Relaxed structures from a DFT study of an O vacancy in a stack of amorphous Al2O3 between Ru(0001) electrodes

They can include metastable forms and reference structures, such as a clean host or a free molecule. Learned potentials proposed many of the starting structures, and made any amorphous part.

A periodic cell (Al56O83Ru75), relaxed in r2SCAN:
214
Lattice="9.7515 0 0 0.3751 9.7442 0 0.039 -0.5959 27.3026" pbc="T T T"
Ru 3.328 0.333 0.021
Ru 5.964 0.974 0.038
Ru 8.574 1.618 0.01
Ru 1.435 2.285 0.025
Ru 4.01 2.888 0.004
Ru 2.143 4.926 -0.002
Ru 4.743 5.446 0.019
Ru 0.333 6.767 0.005
Ru 0.305 1.179 2.046
Ru 8.178 3.135 2.036
Ru 6.322 5.091 2.026
Ru 7.079 7.686 2.031
Ru 9.685 8.335 2.025
Ru 2.559 8.989 2.039
Ru 7.439 0.534 2.058
Ru 2.931 1.845 2.103
Ru 5.552 2.507 2.06
Ru 1.035 3.783 2.114
Ru 3.666 4.419 2.085
Ru 8.944 5.734 2.063
Ru 1.805 6.401 2.056
Ru 4.417 7.018 2.059
Ru 5.183 9.651 2.078
Ru 3.299 0.331 4.204
Ru 5.941 0.993 4.208
Ru 8.563 1.635 4.198
Ru 1.432 2.269 4.226
Ru 4.063 2.931 4.207
Ru 6.686 3.583 4.195
Ru 9.294 4.229 4.213
Ru 2.182 4.877 4.214
Ru 4.818 5.529 4.193
Ru 7.428 6.181 4.205
Ru 0.291 6.832 4.194
Ru 2.936 7.495 4.18
Ru 5.558 8.126 4.179
Ru 8.193 8.781 4.188
Ru 1.058 9.425 4.209
Ru 4.798 -0.099 6.297
Ru 7.432 0.573 6.346
Ru 5.572 2.497 6.332
Ru 3.679 4.455 6.338
Ru 6.306 5.089 6.33
Ru 8.932 5.747 6.342
Ru 1.788 6.413 6.311
Ru 4.429 7.037 6.34
Ru 7.042 7.694 6.342
Ru 9.679 8.343 6.334
Ru 0.289 1.198 6.375
Ru 2.919 1.851 6.386
Ru 8.187 3.145 6.382
Ru 1.035 3.793 6.362
Ru 2.546 9.004 6.353
Ru 3.294 0.327 8.417
Ru 5.874 0.95 8.381
Ru 1.441 2.264 8.428
Ru 4.051 2.965 8.387
Ru 6.634 3.581 8.404
Ru 9.325 4.291 8.438
Ru 2.186 4.909 8.394
Ru 4.8 5.569 8.386
Ru 7.444 6.175 8.414
Ru 0.304 6.844 8.414
Ru 2.889 7.442 8.382
Ru 5.521 8.148 8.41
Ru 8.225 8.767 8.368
Ru 1.072 9.413 8.398
Ru 8.567 1.59 8.473
O 4.737 -0.066 9.887
O 6.164 3.448 10.333
Al 2.656 4.061 10.645
Al 7.749 7.433 10.633
O 8.634 1.382 10.686
Al 7.117 4.725 11.005
O 8.968 4.373 11.064
O 1.493 2.645 11.198
Al 9.502 2.702 11.342
O 7.18 8.932 11.38
O 6.551 6.347 11.503
Al 5.108 0.036 11.628
Al 7.672 0.611 11.908
O 3.955 3.714 11.87
O 1.916 5.223 11.908
Al 9.963 5.571 11.952
O 9.091 7.101 11.951
O 3.704 0.942 12.324
O 6.161 1.405 12.282
Al 2.313 1.896 12.551
Al 5.449 2.999 12.607
O 6.904 4.06 12.718
O 4.915 8.493 12.726
Al 5.67 6.921 12.922
O 9.087 2.391 13.154
Al 3.097 4.682 13.215
O 8.484 -0.149 13.314
O 1.495 0.52 13.37
O 4.364 5.922 13.473
Al 8.629 7.862 13.516
O 9.518 4.981 13.612
Al 3.261 -0.27 13.658
O 2.48 3.053 13.834
Al 8.202 3.822 13.855
Al 9.691 0.918 14.043
O 7.016 7.318 14.135
O 5.035 3.17 14.376
O 2.367 5.387 14.746
O 9.855 7.366 14.727
O 3.267 8.13 14.726
Al 0.703 5.656 14.926
O 3.58 0.672 15.214
Al 3.457 2.469 15.245
Al 3.699 6.471 15.194
O 7.582 4.056 15.488
O 9.414 1.072 15.758
Al 5.706 4.142 15.819
O 5.398 5.981 15.786
Al 6.504 7.467 15.913
O 7.956 8.698 16.183
Al 3.467 8.958 16.32
O 1.978 2.483 16.39
Al 9.231 7.375 16.383
O 9.677 5.522 16.469
O 4.182 3.543 16.614
Al 7.926 0.654 16.743
O 2.971 7.025 16.806
O 5.25 8.484 16.781
O 6.522 1.611 16.944
Al 8.181 4.687 17.133
Al 0.848 1.433 17.25
O 7.652 6.556 17.355
O 1.824 -0.111 17.496
O 6.424 4.189 17.643
Al 2.901 3.079 17.787
O 9.883 7.987 17.865
O 9.03 1.119 18.161
Al 5.759 2.394 18.311
Al 3.071 6.279 18.343
Al 5.481 8.102 18.464
O 4.031 1.856 18.564
O 8.767 3.981 18.745
O 4.823 6.464 18.693
Al 8.427 7.536 18.742
O 1.413 2.447 18.802
O 2.624 4.636 18.775
Al 1.376 8.786 18.922
Al 5.802 5.09 19.038
O 7.076 8.544 19.133
O 2.453 7.446 19.479
O 6.812 1.564 19.648
Al 8.572 2.154 19.572
O 4.732 9.113 19.639
O 5.28 3.62 19.796
Al 1.685 3.699 20.015
Al 3.482 1.253 20.133
O 9.081 6.663 20.083
Al 8.616 4.975 20.298
O 6.829 5.698 20.299
O 9.979 8.945 20.288
Al 6.142 0.05 20.41
O 2.125 0.129 20.378
Al 3.455 8.251 20.712
O 2.806 2.767 21.037
O 7.926 3.498 21.017
O 9.426 1.622 21.142
O 0.574 4.566 21.123
Al 6.167 3.397 21.267
O 4.79 0.897 21.355
Al 8.902 7.953 21.373
Al 0.75 0.202 21.611
O 4.754 7.288 21.597
O 7.596 9.199 21.715
Al 6.215 6.294 21.971
O 2.489 8.154 22.265
Al 8.403 2.39 22.421
O 7.93 6.659 22.405
O 5.749 4.645 22.496
O 6.527 2.27 22.605
Al 2.702 2.624 22.787
O 9.845 8.712 22.756
Al 0.592 4.669 22.929
O 1.709 1.174 22.994
Al 5.09 0.913 23.104
Al 4.075 7.687 23.248
Al 7.939 -0.25 23.537
O 9.036 3.686 23.508
O 2.145 4.118 23.524
O 4.231 2.389 23.595
O 0.373 6.223 23.733
Al 1.436 7.67 23.684
O 3.845 -0.34 23.767
O 8.683 1.302 23.836
Al 5.635 3.49 23.938
O 5.707 7.181 23.9
O 6.284 0.168 24.097
Al 8.416 6.53 24.118
O 2.95 6.668 24.192
Al 2.321 0.319 24.452
O 8.18 8.147 24.775
O 4.685 4.693 24.92
Al 8.531 2.681 25.039
Al 2.897 5.05 24.959
O 1.558 8.856 24.982
O 7.43 5.503 25.073
Al 6.348 8.556 25.144
O 6.766 2.922 25.151
Al 5.766 6.055 25.305
O 2.834 1.27 25.82
Ru 8.248 8.205 27.242
Ru 1.121 8.797 27.219
Ru 6.709 2.955 27.262
Ru 9.385 3.596 27.291
Ru 7.54 5.567 27.276
Ru 2.989 6.878 27.294
Ru 5.579 7.543 27.298

A periodic cell (Al56O84Ru75), relaxed in r2SCAN:
215
Lattice="9.7515 0 0 0.3751 9.7442 0 0.039 -0.5959 27.3026" pbc="T T T"
Ru 3.357 0.346 0.01
Ru 5.99 0.985 0.033
Ru 8.6 1.642 -0.001
Ru 1.459 2.302 0.02
Ru 4.036 2.901 -0.002
Ru 2.172 4.94 0.005
Ru 4.771 5.462 0.008
Ru 5.576 8.167 0.005
Ru 0.334 1.19 2.039
Ru 8.205 3.149 2.029
Ru 6.349 5.108 2.016
Ru 1.835 6.416 2.046
Ru 4.447 7.038 2.049
Ru 7.108 7.703 2.023
Ru 9.715 8.35 2.015
Ru 2.582 9.006 2.027
Ru 7.466 0.545 2.051
Ru 2.958 1.859 2.096
Ru 5.581 2.524 2.054
Ru 1.061 3.796 2.107
Ru 3.695 4.433 2.079
Ru 8.975 5.751 2.054
Ru 5.209 9.666 2.078
Ru 3.325 0.343 4.199
Ru 5.968 1.003 4.203
Ru 8.589 1.643 4.187
Ru 1.464 2.282 4.227
Ru 4.088 2.943 4.203
Ru 6.714 3.597 4.183
Ru 9.325 4.245 4.205
Ru 2.211 4.889 4.208
Ru 4.845 5.545 4.185
Ru 7.458 6.196 4.196
Ru 0.317 6.848 4.191
Ru 2.964 7.508 4.172
Ru 5.59 8.139 4.179
Ru 8.223 8.79 4.184
Ru 1.085 9.435 4.205
Ru 4.822 -0.091 6.301
Ru 7.454 0.574 6.34
Ru 5.604 2.506 6.326
Ru 3.704 4.467 6.338
Ru 6.333 5.102 6.311
Ru 8.962 5.754 6.345
Ru 1.816 6.422 6.309
Ru 4.456 7.049 6.346
Ru 0.321 1.208 6.364
Ru 2.952 1.856 6.388
Ru 8.222 3.157 6.355
Ru 1.065 3.809 6.37
Ru 7.072 7.693 6.364
Ru 9.71 8.351 6.356
Ru 2.572 9.013 6.358
Ru 3.322 0.324 8.425
Ru 5.901 0.953 8.385
Ru 8.578 1.586 8.421
Ru 1.477 2.279 8.444
Ru 4.092 2.976 8.382
Ru 6.678 3.6 8.364
Ru 9.344 4.282 8.442
Ru 2.23 4.916 8.396
Ru 4.835 5.573 8.384
Ru 7.469 6.212 8.406
Ru 0.327 6.837 8.42
Ru 2.914 7.45 8.384
Ru 5.552 8.15 8.414
Ru 8.222 8.768 8.389
Ru 1.114 9.425 8.397
O 4.759 -0.09 9.911
O 6.206 3.467 10.23
O 8.611 1.15 10.465
Al 2.66 3.991 10.668
Al 7.797 7.208 10.821
O 1.537 2.489 11.023
Al 9.506 2.491 11.129
O 8.9 4.189 11.076
O 7.263 8.808 11.308
Al 7.07 4.437 11.361
O 6.549 6.13 11.631
Al 5.212 -0.073 11.655
O 3.97 3.644 11.871
O 1.831 5.038 11.916
Al 7.852 0.489 11.971
O 9.055 6.774 12.14
Al 9.872 5.212 12.207
O 6.278 1.214 12.315
O 3.878 1.041 12.411
Al 2.297 1.786 12.469
O 9.092 1.945 12.775
Al 5.283 2.65 12.764
O 4.897 8.442 12.77
O 6.856 3.628 12.885
Al 5.655 6.836 13.03
O 1.567 0.355 13.198
Al 3.064 4.583 13.233
O 8.969 9.239 13.28
O 4.238 5.938 13.465
Al 8.711 7.58 13.744
Al 3.615 9.438 13.683
O 2.335 2.94 13.767
O 9.434 4.496 13.777
Al 9.68 0.667 14.056
Al 8.121 3.213 14.156
O 7.009 7.213 14.215
O 4.824 3.167 14.416
O 2.267 5.277 14.703
O 9.948 7.019 14.905
O 3.195 8.175 14.954
O 8.429 1.629 15.079
Al 0.572 5.235 15.145
O 3.658 0.737 15.151
Al 3.296 2.513 15.247
Al 3.57 6.394 15.215
O 7.317 4.066 15.524
O 0.506 -0.108 15.579
O 5.226 5.966 15.808
Al 5.525 4.127 15.888
Al 6.584 7.309 16.01
Al 1.181 7.939 16.117
O 1.854 2.295 16.396
O 7.846 8.68 16.446
Al 3.785 9.244 16.372
Al 7.631 0.744 16.496
O 3.872 3.644 16.579
O 9.727 4.735 16.631
O 2.514 6.772 16.765
O 5.235 8.375 16.844
Al 0.819 1.026 16.934
O 6.18 1.54 16.948
Al 8.07 4.577 17.133
O 7.475 6.356 17.341
O 2.06 -0.208 17.587
O 8.985 1.152 17.727
O 6.203 4.071 17.674
O 0.382 7.999 17.717
Al 2.666 3.056 17.802
Al 8.436 7.687 18.112
Al 5.722 2.388 18.398
Al 2.938 6.207 18.361
Al 5.53 7.998 18.531
O 3.9 1.929 18.597
O 4.698 6.408 18.637
O 8.533 3.937 18.847
O 2.528 4.58 18.836
O 1.117 2.478 18.945
Al 5.703 5.053 19.035
Al 1.455 8.723 18.967
O 7.135 8.526 19.081
Al 8.886 2.148 19.267
O 6.963 1.601 19.57
O 2.48 7.407 19.557
O 4.773 9.077 19.64
O 8.984 6.787 19.779
O 5.259 3.595 19.909
Al 1.606 3.724 20.103
Al 3.489 1.316 20.191
Al 8.552 5.12 20.231
O 9.995 9.122 20.172
Al 6.223 0.104 20.291
O 6.703 5.741 20.28
O 2.181 0.137 20.464
Al 3.509 8.268 20.745
O 9.412 1.768 21.084
O 2.767 2.794 21.084
O 0.592 4.728 21.146
Al 8.87 8.027 21.091
O 4.852 0.937 21.303
Al 6.226 3.594 21.33
O 7.945 3.86 21.318
Al 0.701 0.336 21.552
O 7.627 9.262 21.634
O 4.803 7.355 21.657
Al 6.231 6.342 21.915
O 7.942 6.736 22.317
O 2.55 8.09 22.306
Al 8.416 2.514 22.378
O 6.514 2.375 22.619
O 5.693 4.77 22.596
O 9.871 8.741 22.62
Al 2.698 2.678 22.821
Al 0.599 4.736 22.929
Al 5.114 0.972 23.043
O 1.685 1.236 23.013
Al 4.091 7.727 23.29
Al 7.948 -0.234 23.385
O 2.172 4.195 23.541
O 4.231 2.42 23.619
O 9.152 3.678 23.608
Al 1.417 7.732 23.641
O 8.672 1.318 23.747
O 3.853 -0.279 23.759
O 0.381 6.277 23.76
Al 5.647 3.516 23.942
O 6.307 0.206 24.024
Al 8.414 6.599 24.027
O 5.723 7.269 23.987
O 2.981 6.747 24.328
Al 2.323 0.355 24.424
O 8.216 8.207 24.721
Al 8.556 2.629 24.993
O 4.713 4.71 25.004
Al 2.918 5.092 24.956
O 1.533 8.911 24.971
O 7.49 5.57 25.069
Al 6.409 8.623 25.102
O 6.8 2.961 25.17
Al 5.817 6.081 25.296
O 2.848 1.271 25.833
Ru 8.272 8.222 27.226
Ru 1.146 8.817 27.192
Ru 6.741 2.973 27.253
Ru 9.416 3.606 27.294
Ru 7.573 5.594 27.264
Ru 0.4 6.185 27.298
Ru 3.017 6.899 27.271

A periodic cell (Al56O83Ru75), relaxed in HSE06:
214
Lattice="9.7515 0 0 0.3751 9.7442 0 0.039 -0.5959 27.3026" pbc="T T T"
Ru 6.702 3.542 0.001
Ru 9.354 4.168 0.038
Ru 2.165 4.934 0.05
Ru 4.759 5.43 0.042
Ru 7.528 6.162 0.009
Ru 2.971 7.463 0.046
Ru 5.573 8.139 0.031
Ru 3.326 0.341 0.074
Ru 6.001 0.96 0.087
Ru 8.576 1.613 0.067
Ru 1.48 2.258 0.088
Ru 4.013 2.86 0.06
Ru 0.365 6.737 0.057
Ru 6.343 5.082 2.044
Ru 7.458 0.517 2.085
Ru 0.322 1.164 2.08
Ru 2.956 1.832 2.136
Ru 5.575 2.499 2.086
Ru 8.2 3.123 2.062
Ru 1.053 3.772 2.14
Ru 3.691 4.405 2.106
Ru 8.969 5.715 2.087
Ru 1.83 6.389 2.073
Ru 4.445 7.008 2.075
Ru 7.1 7.675 2.056
Ru 9.703 8.32 2.056
Ru 2.576 8.977 2.066
Ru 5.203 9.638 2.101
Ru 3.312 0.316 4.206
Ru 5.968 0.98 4.213
Ru 8.586 1.615 4.206
Ru 1.455 2.248 4.235
Ru 4.087 2.917 4.214
Ru 6.707 3.569 4.194
Ru 9.31 4.223 4.222
Ru 2.215 4.861 4.216
Ru 4.842 5.516 4.198
Ru 7.454 6.168 4.21
Ru 0.308 6.806 4.199
Ru 2.964 7.484 4.182
Ru 5.579 8.107 4.183
Ru 8.212 8.765 4.198
Ru 1.083 9.412 4.218
Ru 4.813 -0.116 6.283
Ru 7.452 0.551 6.343
Ru 5.603 2.477 6.319
Ru 3.704 4.436 6.322
Ru 6.343 5.076 6.324
Ru 8.948 5.73 6.325
Ru 1.813 6.389 6.295
Ru 4.452 7.016 6.336
Ru 7.067 7.669 6.329
Ru 9.7 8.321 6.326
Ru 2.57 8.986 6.335
Ru 0.305 1.182 6.362
Ru 2.937 1.833 6.384
Ru 8.214 3.121 6.366
Ru 1.061 3.771 6.354
Ru 5.865 0.908 8.346
Ru 2.203 4.871 8.346
Ru 4.846 5.525 8.348
Ru 2.912 7.429 8.33
Ru 8.264 8.736 8.342
Ru 1.064 9.381 8.349
Ru 3.355 0.283 8.36
Ru 1.419 2.262 8.4
Ru 4.11 2.956 8.35
Ru 6.644 3.578 8.356
Ru 9.369 4.274 8.396
Ru 7.474 6.167 8.412
Ru 0.323 6.82 8.363
Ru 5.533 8.157 8.363
Ru 8.595 1.554 8.466
O 4.742 -0.132 9.873
O 5.999 3.579 10.241
Al 2.512 4.03 10.617
O 8.515 1.312 10.696
Al 7.77 7.443 10.74
Al 7.046 4.761 10.966
O 1.38 2.58 11.15
O 8.895 4.389 11.114
Al 9.378 2.684 11.241
O 7.121 8.924 11.44
Al 5.045 -0.031 11.645
O 6.551 6.368 11.586
O 3.828 3.64 11.831
O 1.819 5.165 11.905
Al 7.607 0.587 12.013
Al 9.884 5.526 12.086
O 9.118 7.107 12.12
O 3.522 0.779 12.212
O 6.043 1.384 12.302
Al 2.217 1.839 12.498
Al 5.355 3.004 12.555
O 6.804 4.031 12.658
O 4.9 8.483 12.906
Al 5.706 6.912 13.043
O 8.937 2.359 13.075
Al 3.031 4.641 13.183
O 8.459 -0.224 13.438
O 1.416 0.501 13.464
O 4.266 5.972 13.453
O 9.382 4.968 13.733
Al 3.528 9.439 13.656
O 2.328 3.002 13.782
Al 8.06 3.787 13.844
Al 8.793 7.761 13.792
Al 9.588 0.989 14.053
O 7.111 7.274 14.242
O 4.85 3.276 14.291
O 2.269 5.326 14.672
O 3.731 0.754 15.046
O 3.083 8.183 15.001
O 10.056 7.201 15.067
Al 3.35 2.529 15.179
Al 0.606 5.343 15.17
Al 3.625 6.383 15.181
O 7.333 4.025 15.425
O 9.174 1.355 15.694
Al 5.55 4.156 15.797
O 5.303 5.994 15.769
Al 6.683 7.343 16.003
Al 1.511 7.9 16.334
Al 3.871 9.317 16.302
O 1.991 2.284 16.399
O 9.722 4.228 16.434
O 4.005 3.597 16.534
O 7.93 8.69 16.571
Al 7.818 0.698 16.79
O 2.6 6.537 16.784
O 5.3 8.403 16.783
O 6.334 1.55 16.944
Al 0.364 2.393 17.044
Al 8.019 4.522 17.105
O 7.665 6.307 17.213
O 2.446 9.222 17.322
O 6.247 4.088 17.64
O 0.429 7.983 17.741
Al 2.854 3.049 17.791
O 8.935 1.42 18.066
Al 8.501 7.637 18.156
Al 5.741 2.355 18.371
Al 3.098 6.221 18.41
Al 5.568 8.049 18.48
O 3.974 1.855 18.574
O 4.852 6.433 18.616
O 1.251 2.745 18.71
O 8.54 3.999 18.798
O 2.799 4.598 18.907
Al 1.518 8.818 18.932
Al 5.756 5.024 19.067
O 7.158 8.471 19.087
O 2.557 7.444 19.511
O 6.813 1.515 19.636
Al 8.515 2.235 19.622
O 4.826 9.084 19.631
O 8.96 6.744 19.782
O 5.291 3.548 19.883
Al 1.687 3.79 20.055
Al 3.523 1.325 20.2
O 10.066 8.996 20.218
O 2.176 0.166 20.295
Al 8.554 5.095 20.264
Al 6.155 -0.001 20.362
O 6.718 5.612 20.398
Al 3.535 8.294 20.727
O 9.428 1.636 21.144
O 2.746 2.767 21.059
O 7.976 3.551 21.078
O 0.569 4.687 21.118
Al 8.89 7.975 21.131
Al 6.227 3.579 21.345
O 4.783 0.845 21.377
Al 0.772 0.203 21.585
O 4.783 7.332 21.637
O 7.617 9.182 21.653
Al 6.223 6.345 22.046
O 7.986 6.638 22.331
O 2.529 8.239 22.257
Al 8.412 2.401 22.438
O 6.516 2.337 22.618
O 5.745 4.716 22.625
O 9.853 8.69 22.656
Al 2.691 2.634 22.822
Al 0.588 4.695 22.932
O 1.725 1.171 23.009
Al 5.103 0.941 23.109
Al 4.098 7.731 23.279
Al 7.961 -0.281 23.448
O 9.076 3.669 23.544
O 2.145 4.139 23.538
O 4.23 2.409 23.616
Al 1.433 7.702 23.643
O 3.867 -0.315 23.825
O 8.672 1.282 23.824
O 0.392 6.238 23.753
O 5.744 7.189 23.916
O 6.31 0.148 24.036
Al 5.638 3.498 23.999
Al 8.43 6.552 24.076
O 2.962 6.685 24.165
Al 2.325 0.316 24.484
O 8.212 8.16 24.743
O 4.696 4.705 25.025
Al 2.898 5.09 24.974
O 1.553 8.85 24.982
Al 8.538 2.649 25.051
O 7.48 5.545 25.107
O 6.781 2.928 25.199
Al 6.413 8.586 25.157
Al 5.809 6.073 25.337
O 2.844 1.242 25.878
Ru 8.254 8.201 27.291
Ru 1.146 8.791 27.273

A periodic cell (Al56O83Ru75), relaxed in HSE06:
214
Lattice="9.7515 0 0 0.3751 9.7442 0 0.039 -0.5959 27.3026" pbc="T T T"
Ru 4.059 2.858 0.046
Ru 9.403 4.164 0.021
Ru 2.202 4.92 0.047
Ru 4.798 5.414 0.037
Ru 7.564 6.157 0.003
Ru 0.402 6.735 0.04
Ru 3.013 7.459 0.029
Ru 5.608 8.128 0.032
Ru 3.372 0.332 0.06
Ru 6.045 0.963 0.072
Ru 8.623 1.614 0.051
Ru 1.519 2.256 0.072
Ru 8.245 3.119 2.044
Ru 6.386 5.076 2.034
Ru 7.146 7.673 2.043
Ru 9.746 8.314 2.033
Ru 2.621 8.974 2.047
Ru 7.505 0.514 2.065
Ru 0.369 1.157 2.058
Ru 3.001 1.828 2.123
Ru 5.616 2.491 2.072
Ru 1.1 3.764 2.128
Ru 3.737 4.399 2.095
Ru 9.017 5.714 2.068
Ru 1.87 6.386 2.059
Ru 4.487 6.999 2.066
Ru 5.249 9.635 2.082
Ru 3.36 0.318 4.192
Ru 6.019 0.973 4.19
Ru 8.635 1.613 4.176
Ru 1.507 2.241 4.213
Ru 4.128 2.917 4.197
Ru 6.761 3.558 4.175
Ru 9.359 4.222 4.193
Ru 2.264 4.859 4.202
Ru 4.881 5.52 4.18
Ru 7.51 6.172 4.183
Ru 0.359 6.806 4.18
Ru 3.021 7.474 4.162
Ru 5.625 8.101 4.164
Ru 8.262 8.762 4.174
Ru 1.134 9.406 4.198
Ru 4.868 -0.117 6.252
Ru 7.502 0.555 6.318
Ru 0.357 1.178 6.334
Ru 5.652 2.46 6.282
Ru 8.283 3.116 6.321
Ru 1.118 3.772 6.334
Ru 3.753 4.444 6.306
Ru 6.392 5.083 6.271
Ru 9.004 5.725 6.294
Ru 1.868 6.39 6.28
Ru 4.5 7.017 6.329
Ru 7.114 7.672 6.308
Ru 9.756 8.323 6.292
Ru 2.621 8.981 6.314
Ru 2.985 1.834 6.365
Ru 3.389 0.286 8.336
Ru 5.922 0.904 8.321
Ru 4.196 2.979 8.33
Ru 6.701 3.597 8.284
Ru 2.227 4.869 8.334
Ru 7.531 6.182 8.349
Ru 0.388 6.813 8.341
Ru 2.947 7.452 8.315
Ru 5.597 8.175 8.348
Ru 8.299 8.742 8.304
Ru 1.138 9.377 8.324
Ru 8.643 1.574 8.421
Ru 1.465 2.258 8.37
Ru 9.424 4.269 8.363
Ru 4.949 5.451 8.352
O 4.751 -0.066 9.849
O 5.656 3.993 9.969
O 8.601 1.37 10.628
Al 2.538 4.083 10.616
Al 7.649 7.438 10.597
Al 6.929 4.753 10.929
O 8.819 4.361 11.035
O 1.419 2.652 11.189
Al 9.424 2.71 11.296
O 7.115 8.916 11.423
O 6.459 6.372 11.509
Al 5.054 0.053 11.594
Al 7.635 0.613 11.853
O 3.808 3.693 11.887
O 1.783 5.233 11.881
Al 9.82 5.569 11.903
O 8.996 7.116 11.918
O 6.124 1.449 12.131
O 3.744 1.072 12.424
Al 2.291 1.983 12.553
O 6.729 3.967 12.579
Al 5.251 2.899 12.677
O 4.765 8.529 12.658
Al 5.55 6.969 12.897
O 8.984 2.397 13.113
Al 2.964 4.737 13.195
O 8.44 -0.127 13.28
O 1.466 0.581 13.342
O 4.268 5.935 13.463
Al 8.509 7.891 13.469
O 9.361 4.985 13.561
Al 3.198 -0.215 13.682
Al 8.037 3.82 13.764
O 2.393 3.11 13.878
Al 9.638 0.945 14.018
O 6.886 7.392 14.114
O 4.971 3.126 14.421
O 2.231 5.477 14.697
O 9.711 7.369 14.698
O 3.241 8.164 14.745
Al 0.555 5.665 14.865
O 3.507 0.698 15.249
Al 3.609 6.487 15.193
Al 3.369 2.496 15.279
O 7.47 4.078 15.43
O 9.374 1.063 15.746
Al 5.621 4.162 15.831
O 5.322 6.001 15.77
Al 6.421 7.489 15.906
O 7.886 8.706 16.2
Al 3.429 8.967 16.346
O 1.921 2.488 16.435
O 9.578 5.521 16.429
Al 9.147 7.379 16.375
O 4.08 3.603 16.608
Al 7.893 0.659 16.75
O 2.933 7.024 16.823
O 5.198 8.499 16.813
O 6.499 1.621 16.976
Al 8.103 4.686 17.106
Al 0.81 1.426 17.274
O 7.584 6.557 17.362
O 1.781 -0.117 17.524
O 6.358 4.193 17.634
Al 2.86 3.09 17.821
O 9.831 7.966 17.864
O 9.002 1.127 18.163
Al 5.76 2.388 18.36
Al 3.068 6.276 18.359
Al 5.461 8.109 18.49
O 4.016 1.887 18.595
O 8.7 3.995 18.737
O 4.817 6.464 18.713
Al 8.382 7.507 18.749
O 1.379 2.46 18.844
O 2.615 4.641 18.819
Al 1.342 8.745 18.921
Al 5.799 5.091 19.065
O 7.056 8.535 19.161
O 2.459 7.454 19.493
Al 8.57 2.155 19.592
O 6.818 1.55 19.668
O 4.728 9.127 19.667
O 5.309 3.614 19.831
Al 1.692 3.695 20.061
O 9.065 6.666 20.095
Al 3.496 1.252 20.17
Al 8.61 4.973 20.305
O 6.821 5.688 20.338
O 9.999 8.94 20.311
Al 6.15 0.046 20.442
O 2.147 0.134 20.445
Al 3.453 8.258 20.745
O 7.943 3.492 21.036
O 2.815 2.765 21.077
O 0.574 4.571 21.145
O 9.428 1.617 21.165
Al 6.187 3.423 21.311
O 4.811 0.899 21.386
Al 8.913 7.956 21.393
Al 0.758 0.207 21.64
O 4.768 7.297 21.627
O 7.613 9.2 21.736
Al 6.224 6.305 22.02
O 2.505 8.124 22.305
Al 8.416 2.388 22.448
O 7.945 6.668 22.436
O 5.764 4.653 22.548
O 6.543 2.284 22.639
Al 2.717 2.618 22.827
O 9.861 8.714 22.779
O 1.724 1.17 23.045
Al 0.608 4.67 22.955
Al 5.103 0.911 23.134
Al 4.09 7.679 23.282
O 9.057 3.682 23.531
Al 7.956 -0.25 23.565
O 4.251 2.39 23.629
O 2.162 4.119 23.553
Al 1.457 7.666 23.724
O 3.863 -0.347 23.793
O 0.39 6.224 23.76
O 8.692 1.303 23.864
O 5.728 7.164 23.927
Al 5.66 3.484 23.985
O 6.297 0.156 24.121
Al 8.436 6.541 24.148
O 2.976 6.662 24.246
Al 2.346 0.307 24.498
O 8.204 8.153 24.816
O 4.718 4.684 24.996
Al 2.919 5.04 25.002
O 1.582 8.845 25.026
Al 8.555 2.69 25.067
O 7.472 5.513 25.123
O 6.795 2.924 25.194
Al 6.368 8.55 25.178
Al 5.804 6.055 25.348
O 2.897 1.235 25.873
Ru 6.771 2.941 27.298
Ru 8.294 8.191 27.265
Ru 1.193 8.785 27.267
